Relaxed structures from a DFT study of SbEt3 adsorbed on α-cristobalite SiO2(101) with 4.9 single silanols per nm²

They can include metastable forms and reference structures, such as a clean host or a free molecule. Learned potentials proposed many of the starting structures, and made any amorphous part.

A slab (C6H31O64SbSi32), relaxed in r2SCAN+rVV10 with the first 40 atoms held:
134
Lattice="12.8567 0 0 -2.0524 12.6918 0 0 0 32" pbc="T T F"
H 7.08 2.814 5
H 3.353 5.987 5
H -0.375 9.16 5
H 8.755 12.333 5
H 1.73 0.184 5.474
H 10.859 3.357 5.474
H 7.132 6.53 5.474
H 3.405 9.703 5.474
O 5.86 1.102 6.332
O 2.133 4.275 6.332
O 11.262 7.448 6.332
O 7.535 10.621 6.332
Si 6.589 2.542 6.355
Si 2.862 5.715 6.355
Si -0.866 8.888 6.355
Si 8.264 12.061 6.355
Si 2.254 0.294 6.843
O 9.267 0.518 6.773
Si 11.383 3.467 6.843
O 5.539 3.691 6.773
Si 7.656 6.64 6.843
O 1.812 6.864 6.773
Si 3.929 9.813 6.843
O 10.941 10.037 6.773
O 0 2.816 6.898
O 9.129 5.989 6.898
O 5.402 9.162 6.898
O 1.675 12.335 6.898
Si 5.232 0.017 7.345
O 2.383 1.84 7.29
Si 1.505 3.19 7.345
O 11.512 5.013 7.29
Si 10.634 6.363 7.345
O 7.785 8.186 7.29
Si 6.907 9.536 7.345
O 4.058 11.358 7.29
O 7.806 2.577 7.414
O 4.078 5.75 7.414
O 0.351 8.923 7.414
O 9.48 12.096 7.414
Si 1.646 8.064 7.848
Si 9.105 1.718 7.854
O 10.408 2.673 7.864
Si 5.376 4.893 7.857
O 6.681 5.844 7.864
O 2.954 9.014 7.867
Si 10.782 11.24 7.852
O -0.773 12.195 7.862
O 5.261 0.653 8.826
O 1.549 3.834 8.819
O 10.638 6.995 8.829
O 6.945 10.152 8.835
O 1.397 7.489 9.337
O 8.912 1.146 9.353
O 5.168 4.348 9.365
O 10.608 10.681 9.358
O 0.073 2.146 10.187
Si 0.86 3.559 10.242
O 1.801 11.632 10.231
Si 4.608 0.375 10.269
O 9.198 5.335 10.27
Si 9.983 6.753 10.282
O 5.519 8.466 10.256
Si 6.297 9.889 10.287
O 3.57 1.563 10.617
O -0.171 4.756 10.568
O 8.983 7.965 10.64
O 5.269 11.095 10.61
Si 9.385 1.348 10.891
Si 5.635 4.526 10.908
Si 1.909 7.652 10.861
Si 11.088 10.897 10.891
O 3.381 7.014 11.006
O 10.866 0.752 11.124
O 7.109 3.912 11.119
O -0.297 10.284 11.137
O 9.483 2.911 11.28
O 2.041 9.205 11.286
O -1.652 12.462 11.279
O 5.77 0.397 11.393
Si 12.41 1.139 11.353
O 2.007 3.557 11.383
Si 8.65 4.291 11.391
O 5.734 6.077 11.359
O 11.166 6.754 11.387
Si 4.894 7.46 11.363
O 7.443 9.906 11.425
Si 1.258 10.615 11.378
Si 3.33 2.698 11.749
Si -0.395 5.859 11.731
O 8.353 0.536 11.836
O 4.591 3.704 11.838
O 0.893 6.841 11.831
Si 8.799 9.093 11.798
O 10.038 10.128 11.837
Si 5.037 12.222 11.752
O -0.229 1.882 12.794
O 5.004 8.252 12.779
O 1.509 11.315 12.832
O 8.804 4.958 12.866
O -0.718 5.099 13.135
H 0.668 1.827 13.152
O 2.981 1.978 13.17
H -0.493 4.161 13.187
H 9.702 5.067 13.201
H 2.417 11.262 13.163
O 4.694 11.495 13.169
H 3.321 1.085 13.301
O 8.716 8.43 13.269
H 5.083 10.622 13.303
H 8.201 7.625 13.369
H 4.307 8.069 13.442
H -0.262 8.562 13.393
H 2.054 5.073 13.558
C -0.371 8.73 14.466
H 3.486 4.903 14.551
C 2.429 5.182 14.577
H 11.415 8.813 14.668
H 0.088 9.696 14.687
H -0.217 6.646 15.049
Sb 2.388 7.32 14.975
H 1.712 3.261 15.265
C 0.252 7.603 15.28
C 1.654 4.314 15.556
H 0.599 4.592 15.598
H 0.137 7.779 16.352
H 2.055 4.388 16.569
H 5.065 7.176 16.814
H 4.369 5.561 16.885
C 2.906 7.159 17.077
C 4.292 6.571 17.294
H 2.83 8.165 17.496
H 2.131 6.551 17.55
H 4.539 6.511 18.357

A slab (C6H31O64SbSi32), relaxed in r2SCAN+rVV10 with the first 40 atoms held:
134
Lattice="12.8567 0 0 -2.0524 12.6918 0 0 0 32" pbc="T T F"
H 7.08 2.814 5
H 3.353 5.987 5
H -0.375 9.16 5
H 8.755 12.333 5
H 1.73 0.184 5.474
H 10.859 3.357 5.474
H 7.132 6.53 5.474
H 3.405 9.703 5.474
O 5.86 1.102 6.332
O 2.133 4.275 6.332
O 11.262 7.448 6.332
O 7.535 10.621 6.332
Si 6.589 2.542 6.355
Si 2.862 5.715 6.355
Si -0.866 8.888 6.355
Si 8.264 12.061 6.355
Si 2.254 0.294 6.843
O 9.267 0.518 6.773
Si 11.383 3.467 6.843
O 5.539 3.691 6.773
Si 7.656 6.64 6.843
O 1.812 6.864 6.773
Si 3.929 9.813 6.843
O 10.941 10.037 6.773
O 0 2.816 6.898
O 9.129 5.989 6.898
O 5.402 9.162 6.898
O 1.675 12.335 6.898
Si 5.232 0.017 7.345
O 2.383 1.84 7.29
Si 1.505 3.19 7.345
O 11.512 5.013 7.29
Si 10.634 6.363 7.345
O 7.785 8.186 7.29
Si 6.907 9.536 7.345
O 4.058 11.358 7.29
O 7.806 2.577 7.414
O 4.078 5.75 7.414
O 0.351 8.923 7.414
O 9.48 12.096 7.414
Si 9.105 1.721 7.85
O 10.409 2.673 7.866
Si 5.374 4.892 7.851
O 6.681 5.842 7.865
Si 1.653 8.066 7.852
O 2.954 9.022 7.862
Si 10.779 11.237 7.854
O -0.775 12.192 7.864
O 5.268 0.657 8.824
O 1.512 3.821 8.83
O 10.665 6.98 8.835
O 6.941 10.173 8.825
O 5.14 4.324 9.345
O 8.902 1.158 9.351
O 1.476 7.501 9.354
O 10.585 10.667 9.355
O 5.526 8.459 10.223
O 1.74 11.673 10.204
Si 4.587 0.391 10.255
O 0.073 2.161 10.269
Si 0.861 3.579 10.284
O 9.198 5.325 10.255
Si 10.013 6.728 10.286
Si 6.279 9.893 10.263
O 3.571 1.594 10.596
O -0.15 4.784 10.64
O 9 7.944 10.613
O 5.232 11.076 10.601
Si 9.371 1.338 10.887
Si 5.647 4.494 10.872
Si 1.955 7.716 10.887
Si 11.061 10.868 10.892
O 7.118 3.854 11.028
O 10.844 0.729 11.117
O 3.427 7.104 11.131
O -0.319 10.262 11.124
O 9.469 2.892 11.329
O 5.783 6.048 11.291
O 2.074 9.283 11.268
O -1.687 12.432 11.28
O 5.74 0.379 11.392
Si 12.386 1.116 11.388
O 2.037 3.58 11.394
Si 8.64 4.281 11.362
O 11.165 6.73 11.417
Si 4.98 7.446 11.374
O 7.435 9.927 11.394
Si 1.224 10.65 11.358
Si 5.008 12.204 11.742
O 8.327 0.517 11.813
Si 3.347 2.707 11.754
O 4.623 3.699 11.841
Si -0.339 5.915 11.796
O 0.899 6.951 11.831
Si 8.759 9.066 11.756
O 10.019 10.076 11.843
O 8.812 5.033 12.794
O 5.214 8.159 12.825
O 1.439 11.37 12.809
O 12.531 1.78 12.867
H 3.281 1.041 13.244
H 0.572 1.905 13.199
O 3.029 1.969 13.169
H 6.118 8.112 13.165
O 8.412 8.341 13.173
H 2.332 11.307 13.173
O 4.691 11.479 13.167
O -0.435 5.256 13.267
H 8.802 7.471 13.323
H 4.992 10.567 13.264
H 6.987 2.133 13.365
H 11.956 4.421 13.368
H 9.038 4.468 13.558
H 10.047 0.211 13.704
C 7.015 2.11 14.457
H 5.098 3.095 14.719
H 6.466 4.2 14.703
C 9.801 0.32 14.759
H 6.692 1.115 14.772
Sb 9.099 2.356 15.039
C 6.137 3.212 15.036
H 6.902 12.353 14.966
H 11.838 0.677 15.418
H 9.309 11.674 15.448
C 11.007 0.001 15.631
H 6.151 3.212 16.128
H 10.777 0.08 16.696
H 6.915 1.028 17.15
C 8.755 2.188 17.18
H 8.371 0.048 17.283
H 8.292 3.127 17.49
C 7.913 0.99 17.591
H 9.743 2.16 17.643
H 7.788 0.951 18.677

A slab (C6H31O64SbSi32), relaxed in r2SCAN+rVV10 with the first 40 atoms held:
134
Lattice="12.8567 0 0 -2.0524 12.6918 0 0 0 32" pbc="T T F"
H 7.08 2.814 5
H 3.353 5.987 5
H -0.375 9.16 5
H 8.755 12.333 5
H 1.73 0.184 5.474
H 10.859 3.357 5.474
H 7.132 6.53 5.474
H 3.405 9.703 5.474
O 5.86 1.102 6.332
O 2.133 4.275 6.332
O 11.262 7.448 6.332
O 7.535 10.621 6.332
Si 6.589 2.542 6.355
Si 2.862 5.715 6.355
Si -0.866 8.888 6.355
Si 8.264 12.061 6.355
Si 2.254 0.294 6.843
O 9.267 0.518 6.773
Si 11.383 3.467 6.843
O 5.539 3.691 6.773
Si 7.656 6.64 6.843
O 1.812 6.864 6.773
Si 3.929 9.813 6.843
O 10.941 10.037 6.773
O 0 2.816 6.898
O 9.129 5.989 6.898
O 5.402 9.162 6.898
O 1.675 12.335 6.898
Si 5.232 0.017 7.345
O 2.383 1.84 7.29
Si 1.505 3.19 7.345
O 11.512 5.013 7.29
Si 10.634 6.363 7.345
O 7.785 8.186 7.29
Si 6.907 9.536 7.345
O 4.058 11.358 7.29
O 7.806 2.577 7.414
O 4.078 5.75 7.414
O 0.351 8.923 7.414
O 9.48 12.096 7.414
Si 9.106 1.719 7.849
O 10.407 2.675 7.865
Si 5.374 4.892 7.851
O 6.68 5.843 7.864
Si 1.653 8.066 7.852
O 2.953 9.023 7.862
Si 10.779 11.237 7.853
O -0.775 12.193 7.863
O 5.264 0.66 8.823
O 1.51 3.834 8.824
O 10.659 6.984 8.835
O 6.942 10.175 8.825
O 8.917 1.131 9.343
O 5.14 4.323 9.344
O 1.478 7.5 9.353
O 10.588 10.661 9.351
O 5.502 8.499 10.24
O 1.725 11.701 10.219
Si 4.58 0.416 10.258
O 0.052 2.195 10.262
Si 0.848 3.608 10.276
O 9.147 5.384 10.274
Si 9.998 6.763 10.287
Si 6.272 9.924 10.264
O 3.572 1.628 10.592
O -0.157 4.821 10.623
O 9.01 8.003 10.606
O 5.245 11.129 10.586
Si 9.38 1.359 10.876
Si 5.642 4.51 10.872
Si 1.951 7.729 10.887
Si 11.065 10.889 10.884
O 7.108 3.865 11.043
O 10.849 0.75 11.149
O 3.42 7.116 11.146
O -0.323 10.273 11.134
O 9.49 2.928 11.235
O -1.672 12.458 11.236
O 5.783 6.071 11.267
O 2.073 9.299 11.251
O 5.731 0.407 11.397
Si 12.398 1.137 11.383
O 2.023 3.61 11.386
Si 8.633 4.293 11.355
O 11.148 6.751 11.422
Si 4.973 7.464 11.379
O 7.423 9.96 11.401
Si 1.221 10.663 11.363
Si 3.333 2.74 11.749
Si 5.012 12.248 11.734
O 8.319 0.576 11.821
O 4.608 3.733 11.845
Si -0.351 5.939 11.79
O 0.886 6.976 11.833
Si 8.757 9.113 11.756
O 10.012 10.128 11.85
O 8.831 4.962 12.823
O 5.216 8.156 12.838
O 1.441 11.364 12.822
O -0.257 1.779 12.864
H 0.654 1.926 13.154
O 2.986 2.002 13.158
H 6.123 8.105 13.173
O 8.412 8.387 13.174
H 2.337 11.303 13.179
O 4.708 11.511 13.157
H 3.292 1.095 13.27
O -0.445 5.266 13.256
H 5.039 10.611 13.266
H 11.891 4.462 13.358
H 8.854 7.552 13.364
H 9.16 4.35 13.508
H 7.947 12.635 13.572
H 6.801 2.698 14.312
H 6.948 0.958 14.544
C 10.279 0.152 14.603
H 11.365 0.053 14.666
Sb 9.926 2.272 14.965
C 6.861 1.911 15.069
H 7.805 10.866 15.361
H 6.435 11.968 15.469
H 5.908 1.903 15.605
C 7.52 11.902 15.565
H 0.13 1.556 15.806
H 0.053 3.315 15.759
C 8.034 2.128 16.019
C -0.182 2.439 16.368
H 7.927 3.066 16.569
H 7.775 12.108 16.607
C 11.194 2.382 16.721
H 8.11 1.325 16.756
H 10.961 1.51 17.337
H 0.438 2.489 17.267
H 10.886 3.269 17.28

A slab (C6H31O64SbSi32), relaxed in r2SCAN+rVV10 with the first 40 atoms held:
134
Lattice="12.8567 0 0 -2.0524 12.6918 0 0 0 32" pbc="T T F"
H 7.08 2.814 5
H 3.353 5.987 5
H -0.375 9.16 5
H 8.755 12.333 5
H 1.73 0.184 5.474
H 10.859 3.357 5.474
H 7.132 6.53 5.474
H 3.405 9.703 5.474
O 5.86 1.102 6.332
O 2.133 4.275 6.332
O 11.262 7.448 6.332
O 7.535 10.621 6.332
Si 6.589 2.542 6.355
Si 2.862 5.715 6.355
Si -0.866 8.888 6.355
Si 8.264 12.061 6.355
Si 2.254 0.294 6.843
O 9.267 0.518 6.773
Si 11.383 3.467 6.843
O 5.539 3.691 6.773
Si 7.656 6.64 6.843
O 1.812 6.864 6.773
Si 3.929 9.813 6.843
O 10.941 10.037 6.773
O 0 2.816 6.898
O 9.129 5.989 6.898
O 5.402 9.162 6.898
O 1.675 12.335 6.898
Si 5.232 0.017 7.345
O 2.383 1.84 7.29
Si 1.505 3.19 7.345
O 11.512 5.013 7.29
Si 10.634 6.363 7.345
O 7.785 8.186 7.29
Si 6.907 9.536 7.345
O 4.058 11.358 7.29
O 7.806 2.577 7.414
O 4.078 5.75 7.414
O 0.351 8.923 7.414
O 9.48 12.096 7.414
Si 9.107 1.72 7.851
O 10.407 2.677 7.864
Si 5.379 4.893 7.852
O 6.68 5.849 7.863
Si 1.65 8.064 7.852
O 2.952 9.02 7.863
Si 10.779 11.237 7.853
O -0.775 12.192 7.864
O 5.223 0.646 8.834
O 1.522 3.836 8.819
O 10.661 7.014 8.819
O 6.927 10.183 8.821
O 1.464 7.474 9.345
O 10.575 10.658 9.347
O 8.925 1.149 9.351
O 5.201 4.326 9.356
O 0.078 2.167 10.244
O 9.204 5.345 10.216
O 5.448 8.53 10.223
Si 4.572 0.436 10.297
Si 0.85 3.591 10.259
Si 9.983 6.767 10.256
Si 6.244 9.94 10.257
O 1.729 11.716 10.317
O 3.581 1.663 10.644
O -0.178 4.795 10.586
O 8.958 7.968 10.589
O 5.229 11.148 10.594
Si 9.401 1.357 10.885
Si 5.674 4.557 10.888
Si 1.93 7.696 10.881
Si 11.055 10.858 10.882
O 10.873 0.756 11.143
O 3.403 7.089 11.142
O -0.338 10.229 11.111
O 7.143 3.945 11.155
O 2.047 9.264 11.234
O 9.509 2.925 11.265
O 5.797 6.125 11.252
O -1.673 12.424 11.254
O 5.759 0.456 11.4
Si 12.424 1.119 11.38
O 2.008 3.63 11.382
Si 8.696 4.314 11.364
O 11.137 6.783 11.39
Si 4.945 7.491 11.368
O 7.401 9.948 11.389
Si 1.197 10.628 11.404
Si -0.398 5.917 11.736
Si 8.724 9.087 11.74
Si 5.019 12.27 11.746
O 8.351 0.564 11.822
Si 3.341 2.801 11.778
O 4.619 3.794 11.845
O 0.877 6.908 11.827
O 9.993 10.084 11.831
O -0.197 1.792 12.846
O 8.945 5.018 12.817
O 5.174 8.187 12.827
O 1.338 11.217 12.905
H 0.699 1.719 13.204
O 2.985 2.167 13.223
H 9.852 4.962 13.153
O -0.753 5.19 13.152
H 6.078 8.135 13.169
O 8.373 8.353 13.152
H 2.225 11.404 13.233
O 4.713 11.554 13.177
H -0.339 4.338 13.328
H 8.749 7.478 13.3
H 4.99 10.636 13.279
H 7.801 2.64 13.597
H 3.715 1.909 13.816
H 4.99 5.149 14.199
H 6.751 5.119 14.249
H 8.117 1.15 14.452
C 7.858 2.201 14.593
C 5.853 5.257 14.859
H 9.883 2.835 15.013
H 5.858 6.289 15.222
Sb 5.827 2.199 15.352
C 8.885 2.918 15.454
H 8.659 3.981 15.551
C 5.8 4.267 16.016
H 8.943 2.495 16.46
H 4.889 4.397 16.604
H 4.237 11.952 16.636
H 5.834 12.688 16.621
H 6.647 4.393 16.694
C 4.889 12.649 17.166
C 6.306 1.336 17.287
H 6.969 2.04 17.795
H 5.376 1.295 17.856
H 5.097 12.221 18.15

The free adsorbate (C6H15Sb), relaxed in r2SCAN+rVV10:
22
C6H15Sb
Sb 0.579 0.546 -1.105
C -0.206 -2.305 0.027
C 0.579 -1.637 -1.091
H -1.265 -2.045 -0.01
H 0.168 -2.02 1.012
H -0.138 -3.395 -0.04
H 0.198 -1.935 -2.071
H 1.63 -1.935 -1.066
C -1.983 2.239 -0.743
C -1.578 0.781 -0.92
H -1.667 2.849 -1.592
H -3.067 2.346 -0.647
H -1.534 2.673 0.153
H -1.901 0.179 -0.068
H -2.031 0.352 -1.817
C 2.301 0.219 1.451
C 0.944 0.767 1.031
H 3.115 0.721 0.923
H 2.475 0.352 2.522
H 2.387 -0.849 1.238
H 0.128 0.263 1.556
H 0.867 1.832 1.256
